Relaxed structures from a DFT study of WCl6 adsorbed on bare Cu(111)

They can include metastable forms and reference structures, such as a clean host or a free molecule. Learned potentials proposed many of the starting structures, and made any amorphous part.

A slab (Cl6Cu64W), relaxed in r2SCAN+rVV10 with the first 32 atoms held:
71
Lattice="10.07 0 0 -5.035 8.7209 0 0 0 27" pbc="T T F"
Cu 0 1.454 5
Cu 2.518 1.454 5
Cu 5.035 1.454 5
Cu 7.553 1.454 5
Cu -1.259 3.634 5
Cu 1.259 3.634 5
Cu 3.776 3.634 5
Cu 6.294 3.634 5
Cu -2.518 5.814 5
Cu 0 5.814 5
Cu 2.518 5.814 5
Cu 5.035 5.814 5
Cu -3.776 7.994 5
Cu -1.259 7.994 5
Cu 1.259 7.994 5
Cu 3.776 7.994 5
Cu 1.259 0.727 7.056
Cu 3.776 0.727 7.056
Cu 6.294 0.727 7.056
Cu 8.811 0.727 7.056
Cu 0 2.907 7.056
Cu 2.518 2.907 7.056
Cu 5.035 2.907 7.056
Cu 7.553 2.907 7.056
Cu -1.259 5.087 7.056
Cu 1.259 5.087 7.056
Cu 3.776 5.087 7.056
Cu 6.294 5.087 7.056
Cu -2.518 7.267 7.056
Cu 0 7.267 7.056
Cu 2.518 7.267 7.056
Cu 5.035 7.267 7.056
Cu 2.496 0.014 9.103
Cu 5 0.009 9.135
Cu 7.509 0.017 9.103
Cu 10.036 0.021 9.084
Cu 1.224 2.2 9.085
Cu 3.743 2.197 9.089
Cu 6.259 2.197 9.089
Cu 8.778 2.202 9.085
Cu -0.035 4.391 9.101
Cu 2.482 4.383 9.089
Cu 5.003 4.381 9.091
Cu 7.521 4.382 9.09
Cu -1.282 6.567 9.135
Cu 1.214 6.569 9.133
Cu 3.74 6.563 9.09
Cu 6.264 6.562 9.089
Cu -0.043 1.481 11.109
Cu 2.467 1.504 11.105
Cu 4.993 1.514 11.106
Cu 7.519 1.504 11.105
Cu -1.318 3.641 11.107
Cu 1.23 3.639 11.107
Cu 3.74 3.664 11.121
Cu 6.246 3.663 11.127
Cu -2.59 5.823 11.107
Cu 2.503 5.822 11.104
Cu 4.994 5.834 11.123
Cu -3.843 8.016 11.105
Cu 3.76 8.019 11.108
Cu -0.04 5.812 11.178
Cu -1.324 8.032 11.185
Cu 1.243 8.033 11.178
Cl -0.029 5.394 13.472
Cl 1.633 8.222 13.467
Cl -1.65 8.254 13.482
W -0.01 7.288 14.963
Cl 5.051 0.491 16.168
Cl -1.683 6.342 16.169
Cl 1.656 6.313 16.155

A slab (Cl6Cu64W), relaxed in r2SCAN+rVV10 with the first 32 atoms held:
71
Lattice="10.07 0 0 -5.035 8.7209 0 0 0 27" pbc="T T F"
Cu 0 1.454 5
Cu 2.518 1.454 5
Cu 5.035 1.454 5
Cu 7.553 1.454 5
Cu -1.259 3.634 5
Cu 1.259 3.634 5
Cu 3.776 3.634 5
Cu 6.294 3.634 5
Cu -2.518 5.814 5
Cu 0 5.814 5
Cu 2.518 5.814 5
Cu 5.035 5.814 5
Cu -3.776 7.994 5
Cu -1.259 7.994 5
Cu 1.259 7.994 5
Cu 3.776 7.994 5
Cu 1.259 0.727 7.056
Cu 3.776 0.727 7.056
Cu 6.294 0.727 7.056
Cu 8.811 0.727 7.056
Cu 0 2.907 7.056
Cu 2.518 2.907 7.056
Cu 5.035 2.907 7.056
Cu 7.553 2.907 7.056
Cu -1.259 5.087 7.056
Cu 1.259 5.087 7.056
Cu 3.776 5.087 7.056
Cu 6.294 5.087 7.056
Cu -2.518 7.267 7.056
Cu 0 7.267 7.056
Cu 2.518 7.267 7.056
Cu 5.035 7.267 7.056
Cu 2.499 0.028 9.125
Cu 5.003 0.021 9.093
Cu 7.517 0.013 9.087
Cu 10.046 0.013 9.084
Cu 1.239 2.188 9.103
Cu 3.739 2.196 9.135
Cu 6.254 2.2 9.119
Cu 8.781 2.201 9.08
Cu -0.03 4.382 9.07
Cu 2.503 4.366 9.095
Cu 5.019 4.369 9.122
Cu 7.51 4.373 9.101
Cu 3.753 6.538 9.103
Cu -1.293 6.575 9.095
Cu 1.235 6.559 9.106
Cu 6.252 6.552 9.105
Cu -0.061 1.464 11.104
Cu 4.992 1.503 11.139
Cu 7.558 1.464 11.092
Cu 3.742 3.615 11.142
Cu -1.274 3.659 11.099
Cu 1.178 3.664 11.085
Cu -2.549 5.839 11.11
Cu -0.052 5.825 11.099
Cu 2.448 5.838 11.129
Cu -3.826 8.013 11.114
Cu 1.247 8.011 11.125
Cu 3.748 8.019 11.1
Cu 2.416 1.482 11.205
Cu 6.321 3.645 11.196
Cu 5.027 5.857 11.156
Cu -1.316 7.991 11.151
Cl 4.936 0.241 13.068
Cl 3.795 4.871 13.066
Cl 2.195 1.915 13.613
Cl 6.534 3.199 13.601
W 4.364 2.56 14.176
Cl 4.988 1.175 15.884
Cl 3.757 3.95 15.886

A slab (Cl6Cu64W, net moment 1.4 μB), relaxed in r2SCAN+rVV10 with the first 32 atoms held:
71
Lattice="10.07 0 0 -5.035 8.7209 0 0 0 27" pbc="T T F"
Cu 0 1.454 5
Cu 2.518 1.454 5
Cu 5.035 1.454 5
Cu 7.553 1.454 5
Cu -1.259 3.634 5
Cu 1.259 3.634 5
Cu 3.776 3.634 5
Cu 6.294 3.634 5
Cu -2.518 5.814 5
Cu 0 5.814 5
Cu 2.518 5.814 5
Cu 5.035 5.814 5
Cu -3.776 7.994 5
Cu -1.259 7.994 5
Cu 1.259 7.994 5
Cu 3.776 7.994 5
Cu 1.259 0.727 7.056
Cu 3.776 0.727 7.056
Cu 6.294 0.727 7.056
Cu 8.811 0.727 7.056
Cu 0 2.907 7.056
Cu 2.518 2.907 7.056
Cu 5.035 2.907 7.056
Cu 7.553 2.907 7.056
Cu -1.259 5.087 7.056
Cu 1.259 5.087 7.056
Cu 3.776 5.087 7.056
Cu 6.294 5.087 7.056
Cu -2.518 7.267 7.056
Cu 0 7.267 7.056
Cu 2.518 7.267 7.056
Cu 5.035 7.267 7.056
Cu 2.495 0.013 9.101
Cu 5.002 0.007 9.134
Cu 7.51 0.015 9.102
Cu 10.035 0.02 9.087
Cu 1.224 2.2 9.087
Cu 3.744 2.195 9.091
Cu 6.26 2.194 9.091
Cu 8.777 2.2 9.089
Cu -0.034 4.39 9.102
Cu 2.481 4.382 9.09
Cu 5.003 4.379 9.089
Cu 7.524 4.383 9.091
Cu -1.281 6.566 9.134
Cu 1.213 6.567 9.133
Cu 3.74 6.561 9.09
Cu 6.265 6.561 9.091
Cu -0.043 1.478 11.109
Cu 2.467 1.501 11.107
Cu 4.992 1.514 11.107
Cu 7.519 1.503 11.109
Cu -1.318 3.638 11.109
Cu 1.231 3.638 11.11
Cu 3.741 3.661 11.122
Cu 6.246 3.661 11.123
Cu -2.591 5.821 11.107
Cu 2.506 5.821 11.104
Cu 4.994 5.831 11.122
Cu -3.843 8.014 11.107
Cu 3.759 8.015 11.11
Cu -0.037 5.811 11.175
Cu -1.323 8.031 11.175
Cu 1.243 8.028 11.174
Cl -0.101 5.334 13.427
Cl -1.697 8.246 13.442
Cl 1.623 8.333 13.425
W -0.018 7.282 14.945
Cl 1.723 6.282 15.983
Cl 5.003 0.475 16.169
Cl -1.677 6.332 16.173

A slab (Cl6Cu64W, net moment 1.1 μB), relaxed in rev-vdW-DF2 with the first 32 atoms held:
71
Lattice="10.204 0 0 -5.102 8.8369 0 0 0 27.3591" pbc="T T F"
Cu 0 1.473 5.066
Cu 2.551 1.473 5.066
Cu 5.102 1.473 5.066
Cu 7.653 1.473 5.066
Cu -1.276 3.682 5.066
Cu 1.276 3.682 5.066
Cu 3.826 3.682 5.066
Cu 6.378 3.682 5.066
Cu -2.551 5.891 5.066
Cu 0 5.891 5.066
Cu 2.551 5.891 5.066
Cu 5.102 5.891 5.066
Cu -3.826 8.1 5.066
Cu -1.276 8.1 5.066
Cu 1.276 8.1 5.066
Cu 3.826 8.1 5.066
Cu 1.276 0.737 7.15
Cu 3.826 0.737 7.15
Cu 6.378 0.737 7.15
Cu 8.928 0.737 7.15
Cu 0 2.946 7.15
Cu 2.551 2.946 7.15
Cu 5.102 2.946 7.15
Cu 7.653 2.946 7.15
Cu -1.276 5.155 7.15
Cu 1.276 5.155 7.15
Cu 3.826 5.155 7.15
Cu 6.378 5.155 7.15
Cu -2.551 7.364 7.15
Cu 0 7.364 7.15
Cu 2.552 7.364 7.15
Cu 5.102 7.364 7.15
Cu 2.532 0.011 9.22
Cu 7.612 0.013 9.221
Cu 10.172 0.019 9.202
Cu 1.243 2.227 9.202
Cu 3.797 2.223 9.208
Cu 6.346 2.223 9.208
Cu 8.899 2.226 9.203
Cu -0.032 4.447 9.221
Cu 2.518 4.438 9.208
Cu 5.072 4.436 9.21
Cu 7.625 4.438 9.208
Cu 3.793 6.646 9.208
Cu 6.351 6.646 9.208
Cu 5.071 0.005 9.254
Cu -1.295 6.652 9.254
Cu 1.232 6.653 9.254
Cu 2.505 1.518 11.25
Cu -3.889 8.117 11.25
Cu -0.038 1.495 11.259
Cu 5.065 1.529 11.254
Cu 7.624 1.519 11.251
Cu -1.329 3.684 11.251
Cu 1.253 3.682 11.252
Cu 3.795 3.706 11.272
Cu 6.335 3.706 11.274
Cu -2.618 5.895 11.254
Cu -0.035 5.885 11.326
Cu 2.543 5.896 11.252
Cu 5.066 5.906 11.272
Cu -1.335 8.135 11.326
Cu 1.264 8.134 11.326
Cu 3.815 8.12 11.252
Cl -0.023 5.465 13.643
Cl -1.688 8.34 13.638
Cl 1.634 8.333 13.643
W -0.029 7.382 15.14
Cl 5.07 0.488 16.335
Cl -1.714 6.415 16.335
Cl 1.645 6.415 16.349

A slab (Cl6Cu64W, net moment 1.2 μB), relaxed in vdW-DF2 with the first 32 atoms held:
71
Lattice="10.6168 0 0 -5.3084 9.1944 0 0 0 28.4661" pbc="T T F"
Cu 0 1.533 5.271
Cu 2.655 1.533 5.271
Cu 5.308 1.533 5.271
Cu 7.963 1.533 5.271
Cu -1.327 3.831 5.271
Cu 1.327 3.831 5.271
Cu 3.981 3.831 5.271
Cu 6.636 3.831 5.271
Cu -2.655 6.13 5.271
Cu 0 6.13 5.271
Cu 2.655 6.13 5.271
Cu 5.308 6.13 5.271
Cu -3.981 8.428 5.271
Cu -1.327 8.428 5.271
Cu 1.327 8.428 5.271
Cu 3.981 8.428 5.271
Cu 1.327 0.766 7.439
Cu 3.981 0.766 7.439
Cu 6.636 0.766 7.439
Cu 9.289 0.766 7.439
Cu 0 3.065 7.439
Cu 2.655 3.065 7.439
Cu 5.308 3.065 7.439
Cu 7.963 3.065 7.439
Cu -1.327 5.363 7.439
Cu 1.327 5.363 7.439
Cu 3.981 5.363 7.439
Cu 6.636 5.363 7.439
Cu -2.655 7.662 7.439
Cu 0 7.662 7.439
Cu 2.655 7.662 7.439
Cu 5.308 7.662 7.439
Cu 2.651 0.002 9.596
Cu 7.924 0.003 9.598
Cu 10.595 0.016 9.563
Cu 1.303 2.309 9.563
Cu 3.962 2.307 9.572
Cu 6.614 2.306 9.572
Cu 9.273 2.308 9.565
Cu -0.022 4.629 9.598
Cu 2.631 4.611 9.572
Cu 5.288 4.609 9.578
Cu 7.946 4.612 9.573
Cu -1.333 6.917 9.643
Cu 1.288 6.918 9.645
Cu 3.958 6.908 9.572
Cu 6.619 6.909 9.572
Cu -0.021 9.188 9.643
Cu -0.021 1.544 11.718
Cu 2.62 1.578 11.696
Cu 5.288 1.595 11.701
Cu 7.955 1.577 11.699
Cu -1.369 3.816 11.699
Cu 1.326 3.814 11.699
Cu 3.967 3.847 11.735
Cu 6.607 3.847 11.736
Cu -2.719 6.116 11.702
Cu 2.675 6.117 11.7
Cu 5.287 6.134 11.735
Cu -4.038 8.434 11.696
Cu 3.996 8.438 11.699
Cu -0.018 6.105 11.806
Cu -1.38 8.459 11.803
Cu 1.34 8.457 11.806
Cl -1.738 8.666 14.25
Cl -0.025 5.707 14.265
Cl 1.681 8.662 14.264
W -0.034 7.682 15.791
Cl 5.267 0.468 17.009
Cl -1.753 6.699 17.009
Cl 1.669 6.699 17.03
